Relaxed surfaces of Tl2Co2O7 (Fd-3m)

Miller indices refer to the conventional cell with roughly a = 9.8 Å. A slab's termination, or an adsorbate's site, needn't be the most stable one. Unless it was free, the lattice is the bulk crystal's, which may come from another functional.

A (111) slab (16 Co, 56 O and 16 Tl atoms), relaxed in r2SCAN with the first 36 atoms held:
88
Lattice="6.9973 0 0 0 11.9919 0 0 0 24.2748" pbc="T T F"
Tl 3.497 2.001 10.442
Tl 6.996 1.983 10.449
Co 1.746 4.99 10.446
Tl 5.235 4.99 10.446
Tl 3.497 7.979 10.449
Tl 6.996 7.997 10.442
Tl 1.736 10.986 10.446
Co 5.245 10.986 10.446
O 5.253 2.976 11.123
O 1.754 8.972 11.123
O 1.747 3.433 11.417
O 5.246 9.429 11.417
O 0.365 5.766 11.464
O 3.137 5.769 11.462
O 3.863 11.762 11.464
O 6.636 11.765 11.462
O 0.391 1.787 12.813
O 3.114 1.789 12.811
O 5.249 5.357 12.832
O 3.889 7.783 12.813
O 6.612 7.785 12.811
O 1.751 11.353 12.832
Co 0.003 5.983 13.246
Co 3.502 11.979 13.246
Co 1.747 2.988 13.251
Tl 5.236 2.988 13.251
Co 3.502 5.989 13.257
Tl 1.737 8.984 13.251
Co 5.246 8.984 13.251
Co 0.003 11.985 13.257
O 5.249 0.619 13.67
O 0.391 4.189 13.689
O 3.114 4.187 13.691
O 1.751 6.615 13.67
O 3.889 10.185 13.689
O 6.612 10.183 13.691
O 1.73 3.445 7.114
O 3.074 5.76 7.119
O 5.228 9.44 7.114
O 6.573 11.756 7.119
Tl 1.751 1.005 7.29
O 0.403 5.751 7.252
Tl 5.249 7.001 7.29
O 3.902 11.747 7.252
O 5.24 4.568 7.441
O 1.741 10.564 7.441
O 3.857 2.198 7.518
Co 3.426 4.023 7.546
O 0.359 8.194 7.518
Co 6.925 10.019 7.546
Co 5.249 0.926 7.58
Co 0.025 4.009 7.577
Co 1.75 6.922 7.58
Co 3.523 10.005 7.577
O 6.63 2.188 7.665
O 3.132 8.184 7.665
O 3.203 4.169 9.425
O 6.702 10.165 9.425
O 5.244 0.61 9.477
O 0.297 4.157 9.461
O 1.745 6.606 9.477
O 3.796 10.153 9.461
O 1.768 0.988 9.572
O 5.267 6.984 9.572
O 0.349 0.159 15.001
O 3.151 0.152 15.002
O 1.749 2.498 14.996
O 6.65 6.148 15.002
O 3.848 6.155 15.001
O 5.248 8.494 14.996
O 5.243 3.164 15.431
O 1.744 9.16 15.431
Co 1.745 0.952 16.002
Co 5.244 6.948 16.002
Tl 0.129 3.923 16.086
Tl 3.356 3.913 16.087
Tl 3.627 9.919 16.086
Tl 6.854 9.909 16.087
Tl 5.238 1.017 16.197
Tl 1.74 7.013 16.197
O 0.27 1.815 16.927
O 3.214 1.811 16.936
O 3.769 7.811 16.927
O 6.712 7.807 16.936
O 1.747 4.973 16.978
O 5.245 5.599 16.985
O 5.245 10.969 16.978
O 1.746 11.595 16.985

A (211) slab (24 Co, 84 O and 24 Tl atoms), relaxed in r2SCAN:
132
Lattice="6.9973 0 0 0 16.9514 0 0 0 26.3073" pbc="T T F"
O 0.636 10.838 7.013
O 3.167 11.331 6.991
Tl 3.969 16.583 6.976
O 5.638 9.499 7.61
O 2.899 14.348 7.632
O 0.378 14.653 7.599
O 1.945 0.878 7.897
O 5.21 4.6 7.862
O 1.74 4.938 7.917
Tl 5.186 11.727 7.922
Co 0.3 9.452 8.009
Co 1.898 11.674 8.051
Tl 1.787 2.856 8.268
O 5.168 13.848 8.535
Co 5.214 3.027 8.62
O 5.182 1.321 8.695
Tl 3.502 5.789 8.887
O 0.43 7.91 8.868
O 0.343 12.455 8.889
O 3.154 7.954 9.028
Co 6.918 14.291 9.128
Tl 0.119 5.607 9.217
O 3.03 12.405 9.242
Co 3.421 14.254 9.213
O 1.529 10.062 9.304
O 6.822 3.286 9.386
O 3.832 16.063 9.381
O 3.684 3.391 9.482
O 6.556 16.124 9.481
O 1.666 14.683 9.85
Tl 1.732 0.076 9.92
O 5.216 10.674 10.032
O 5.295 6.362 10.078
Co 5.233 0.125 10.196
Co 1.721 8.386 10.212
Tl 5.006 8.529 10.211
O 1.75 2.427 10.687
O 1.71 6.647 10.664
O 6.515 13.817 10.912
O 3.865 1.123 10.965
O 6.605 1.129 11.035
Tl 6.936 11.413 11.02
O 3.818 13.851 10.988
Co 0.061 2.892 11.239
Tl 3.58 11.438 11.233
Co 3.464 2.908 11.278
O 0.317 8.87 11.295
O 0.414 4.669 11.42
O 3.014 9.038 11.396
O 3.12 4.713 11.536
O 5.261 3.379 11.8
O 5.217 16.076 11.761
O 1.675 12.011 12.042
Tl 1.732 14.224 12.147
Co 5.225 14.229 12.129
O 1.745 16.401 12.064
Co 1.752 5.708 12.215
Tl 5.156 5.731 12.166
O 5.196 8.108 12.525
O 5.253 12.358 12.511
O 0.345 6.717 12.941
O 0.39 2.486 12.993
O 3.172 2.475 13.014
O 3.106 6.775 13.001
Tl 6.978 0.068 13.134
Co 6.952 8.528 13.103
Tl 3.479 0.068 13.168
Co 3.453 8.561 13.2
O 6.604 10.314 13.302
O 3.888 14.602 13.309
O 6.671 14.613 13.288
O 3.844 10.371 13.363
O 1.753 4.73 13.792
O 1.697 8.981 13.778
Tl 1.657 11.358 14.137
Co 5.251 11.38 14.088
O 5.244 0.687 14.239
Co 1.726 2.859 14.174
Tl 5.231 2.865 14.156
O 5.173 5.077 14.261
O 1.718 1.012 14.542
O 1.762 13.71 14.503
O 6.618 12.376 14.768
O 6.512 8.051 14.907
O 3.912 12.419 14.883
O 3.815 8.218 15.008
Co 6.962 14.18 15.025
Tl 0.081 5.651 15.071
Co 3.559 14.197 15.063
O 0.319 3.238 15.315
Tl 3.437 5.676 15.283
O 0.366 15.965 15.337
O 3.107 15.959 15.268
O 3.015 3.271 15.392
O 5.209 10.441 15.64
O 5.249 14.661 15.615
Co 1.734 0.012 16.107
Tl 1.507 8.559 16.092
Co 5.219 8.702 16.092
O 1.796 10.726 16.225
O 1.717 6.415 16.271
Tl 5.23 0.061 16.383
O 5.163 2.404 16.454
O 3.057 0.964 16.822
O 0.184 13.698 16.821
O 0.333 1.025 16.923
O 3.324 13.802 16.917
O 5.026 7.027 17
Co 6.918 2.834 17.091
O 6.527 4.683 17.061
Tl 3.617 11.481 17.086
Co 3.418 2.797 17.176
O 6.653 9.135 17.276
O 3.841 4.633 17.414
O 3.927 9.178 17.435
Tl 0.003 11.3 17.414
O 1.685 15.767 17.607
Co 1.716 14.061 17.682
O 1.668 3.24 17.768
Tl 5.284 14.232 18.035
Co 5.395 5.414 18.252
Co 3.797 7.637 18.294
Tl 1.686 5.362 18.381
O 5.238 12.15 18.386
O 1.711 12.488 18.44
O 5.446 16.21 18.405
O 3.876 2.435 18.704
O 6.396 2.74 18.671
O 2.138 7.589 18.694
Tl 0.472 0.506 19.328
O 6.664 5.758 19.312
O 4.133 6.249 19.291

A (111) slab (16 Co, 56 O and 16 Tl atoms, net moment 4 μB), relaxed in r2SCAN with the first 38 atoms held:
88
Lattice="6.9973 0 0 0 11.9919 0 0 0 25.6237" pbc="T T F"
Co 0.003 1.979 11.018
Co 3.502 1.985 11.029
Tl 1.737 4.98 11.024
Co 5.246 4.98 11.024
Co 0.003 7.981 11.029
Co 3.502 7.975 11.018
Co 1.747 10.976 11.024
Tl 5.236 10.976 11.024
O 1.751 2.611 11.443
O 5.249 8.607 11.443
O 0.391 0.185 11.461
O 3.114 0.183 11.464
O 3.889 6.181 11.461
O 6.612 6.179 11.464
O 3.863 2.202 12.811
O 6.636 2.199 12.813
O 0.365 8.198 12.811
O 3.137 8.195 12.813
O 5.246 4.535 12.858
O 1.747 10.531 12.858
O 1.754 4.992 13.152
O 5.253 10.988 13.152
Tl 1.736 2.978 13.829
Co 5.245 2.978 13.829
Tl 3.497 5.985 13.826
Tl 6.996 5.967 13.833
Co 1.746 8.974 13.829
Tl 5.235 8.974 13.829
Tl 3.497 11.963 13.833
Tl 6.996 11.981 13.826
O 1.754 0.964 14.506
O 5.253 6.96 14.506
O 5.246 1.421 14.801
O 3.863 3.754 14.847
O 6.636 3.757 14.845
O 1.747 7.417 14.801
O 0.365 9.75 14.847
O 3.137 9.753 14.845
O 1.64 2.298 7.171
O 5.241 3.016 7.248
O 5.531 8.224 7.164
O 3.255 0.22 7.318
O 3.79 6.231 7.319
O 1.778 9.011 7.281
Tl 3.629 4.144 8.153
Tl 6.962 9.641 8.242
Tl 3.341 10.16 8.213
Co 1.858 1.047 8.258
Tl 5.069 1.095 8.326
Tl 6.941 3.721 8.321
Co 5.117 7.024 8.332
Tl 1.951 7.089 8.295
O 1.636 4.931 8.666
O 5.339 10.923 8.729
O 0.275 1.655 9.156
O 5.299 5.428 9.191
O 3.903 7.948 9.217
O 1.662 11.467 9.171
O 3.155 2.005 9.259
O 6.665 7.611 9.254
O 5.241 1.33 10.628
O 3.905 3.82 10.649
O 6.646 3.757 10.596
O 1.779 7.338 10.592
O 0.366 9.749 10.584
O 3.093 9.799 10.589
O 0.299 5.815 16.248
O 6.7 11.808 16.237
O 1.783 3.348 16.386
O 3.091 5.812 16.426
O 5.21 9.343 16.396
Co 5.28 1.08 16.531
Co 1.72 7.078 16.529
O 3.916 11.809 16.451
Co 3.56 3.942 16.556
Co 3.444 9.942 16.572
Co 6.955 3.987 16.736
Co 0.047 9.981 16.728
Tl 1.814 0.997 16.811
Tl 5.183 6.978 16.809
O 6.581 2.144 17.017
O 3.929 2.227 17.035
O 5.15 4.567 17.02
O 0.411 8.149 17.002
O 3.064 8.22 17.038
O 1.849 10.566 17.013
O 0.328 4.259 18.299
O 6.674 10.248 18.296

A (100) slab (16 Co, 56 O and 16 Tl atoms), relaxed in r2SCAN with the first 50 atoms held:
88
Lattice="6.893 0 0 0 6.9973 0 0 0 33.4843" pbc="T T F"
O 6.833 5.249 11.642
O 1.291 0.365 12.104
O 5.457 0.391 12.095
O 1.294 3.137 12.102
O 5.453 3.114 12.096
O 3.39 5.253 12.081
O 3.364 1.747 12.624
Co 1.669 1.746 13.327
Co 5.115 1.747 13.327
Tl 1.669 5.235 13.327
Tl 5.115 5.236 13.327
O 6.867 1.747 14.03
O 2.047 0.365 14.55
O 4.774 0.391 14.559
O 2.043 3.137 14.552
O 4.777 3.114 14.559
O 6.841 5.253 14.573
O 3.398 5.249 15.012
Co 3.371 0.003 15.762
Co 3.377 3.502 15.773
Tl 6.828 3.497 15.762
Tl 6.812 6.996 15.773
O 3.35 1.751 16.523
O 6.8 1.754 16.961
O 1.974 3.889 16.976
O 4.701 3.863 16.985
O 1.97 6.612 16.976
O 4.704 6.636 16.983
O 6.774 5.246 17.505
Tl 1.632 1.737 18.208
Tl 5.079 1.736 18.208
Co 1.632 5.246 18.208
Co 5.079 5.245 18.208
O 3.384 5.246 18.911
O 1.291 3.889 19.44
O 5.457 3.863 19.431
O 1.294 6.612 19.439
O 5.453 6.636 19.432
O 3.358 1.754 19.454
O 6.808 1.751 19.893
Co 6.781 3.502 20.643
Tl 3.345 6.996 20.643
Co 6.787 0.003 20.654
Tl 3.329 3.497 20.653
O 6.76 5.249 21.404
O 3.317 5.253 21.842
O 1.218 0.365 21.865
O 5.384 0.391 21.856
O 1.221 3.137 21.864
O 5.38 3.114 21.857
O 6.816 1.766 7.052
O 3.874 6.662 7.202
O 3.948 3.896 7.273
O 2.642 3.948 7.363
O 2.584 6.635 7.396
O 6.81 5.245 7.897
Tl 5.271 1.757 8.349
Tl 1.466 1.746 8.448
Co 1.856 5.253 8.541
Co 5.24 5.257 8.529
O 3.439 1.76 9.342
O 3.494 5.273 9.338
O 1.388 3.814 9.652
O 5.535 3.77 9.68
O 1.374 6.674 9.658
O 5.529 6.733 9.661
O 0.002 1.743 10.231
Co 6.854 0.013 10.915
Tl 3.401 0.074 10.865
Tl 3.412 3.442 10.856
Co 6.862 3.468 10.908
O 3.292 1.765 22.373
Co 1.52 1.742 23.052
Co 5.073 1.748 23.052
Tl 1.481 5.199 23.095
Tl 5.167 5.193 23.075
O 6.759 1.697 23.72
O 1.901 0.287 24.255
O 4.72 0.277 24.254
O 1.842 3.149 24.309
O 4.762 3.116 24.286
O 6.761 5.251 24.505
Co 3.315 0.048 25.342
Co 3.31 3.295 25.404
O 3.317 5.221 25.608
Tl 6.758 0.17 25.885
Tl 6.769 3.367 25.929
O 3.313 1.68 26.157

A (110) slab (16 Co, 56 O and 16 Tl atoms, net moment 2 μB), relaxed in r2SCAN with the first 32 atoms held:
88
Lattice="6.9973 0 0 0 9.7616 0 0 0 28.9051" pbc="T T F"
O 1.751 0.679 12.684
O 5.246 3.066 12.735
O 1.754 3.61 12.713
Tl 3.497 4.809 12.694
Tl 6.996 4.798 12.71
O 5.253 5.998 12.69
O 1.747 6.541 12.669
O 5.249 8.929 12.72
Co 0.003 9.679 12.699
Co 3.502 9.69 12.705
O 3.863 1.13 14.038
O 6.636 1.129 14.041
O 0.391 8.466 14.093
O 3.114 8.465 14.096
Tl 1.736 2.35 14.425
Co 5.245 2.35 14.425
Co 1.747 7.231 14.425
Tl 5.236 7.231 14.425
O 3.863 3.571 14.812
O 6.636 3.572 14.809
O 0.391 5.997 14.757
O 3.114 5.997 14.754
O 1.754 1.091 16.137
O 5.246 1.635 16.115
Co 3.502 4.773 16.145
O 5.249 5.534 16.13
Tl 6.996 9.664 16.14
O 1.751 4.022 16.167
Co 0.003 4.784 16.151
O 1.747 7.921 16.182
O 5.253 8.465 16.16
Tl 3.497 9.654 16.156
O 0.727 8.165 6.966
O 3.362 8.096 7.151
Tl 5.075 6.752 7.495
Co 1.775 7.077 7.637
O 2.953 5.723 7.904
O 0.253 5.94 7.964
O 5.161 4.993 8.882
O 1.753 1.113 8.971
Tl 3.519 9.618 8.96
O 5.406 8.324 9.077
Tl 6.987 0.006 9.236
O 5.172 1.425 9.23
Co 3.356 4.723 9.329
Co 6.95 4.795 9.322
O 1.799 7.97 9.347
O 1.661 4.082 9.376
O 6.579 3.453 10.541
O 3.767 3.452 10.567
O 0.259 6.068 10.675
O 3.215 6.087 10.65
Tl 1.731 2.25 10.877
Co 5.202 2.24 10.963
Co 1.751 7.305 11.024
Tl 5.237 7.417 11.026
O 6.636 1.113 11.349
O 3.871 1.152 11.408
O 0.369 8.471 11.387
O 3.148 8.507 11.37
O 0.341 6.012 17.416
O 3.882 3.575 17.533
O 3.156 5.994 17.458
O 6.639 3.575 17.57
Tl 1.753 2.519 17.831
Co 5.246 2.329 17.861
Co 1.731 7.121 17.905
Tl 5.263 7.13 17.989
O 3.76 1.161 18.162
O 6.7 1.168 18.206
O 0.285 8.3 18.312
O 3.134 8.293 18.345
O 5.192 9.014 19.38
Co 3.5 9.711 19.441
Co 6.897 9.655 19.424
Tl 3.508 4.869 19.512
O 1.683 6.268 19.537
O 5.247 3.01 19.594
O 1.699 0.262 19.769
O 1.927 3.458 19.801
Tl 0.015 4.679 19.79
O 5.269 5.95 19.881
O 3.815 1 20.842
O 6.493 0.787 20.928
Co 5.326 2.143 21.157
Tl 1.604 1.84 21.327
O 6.834 3.184 21.626
O 4.318 3.034 22.095
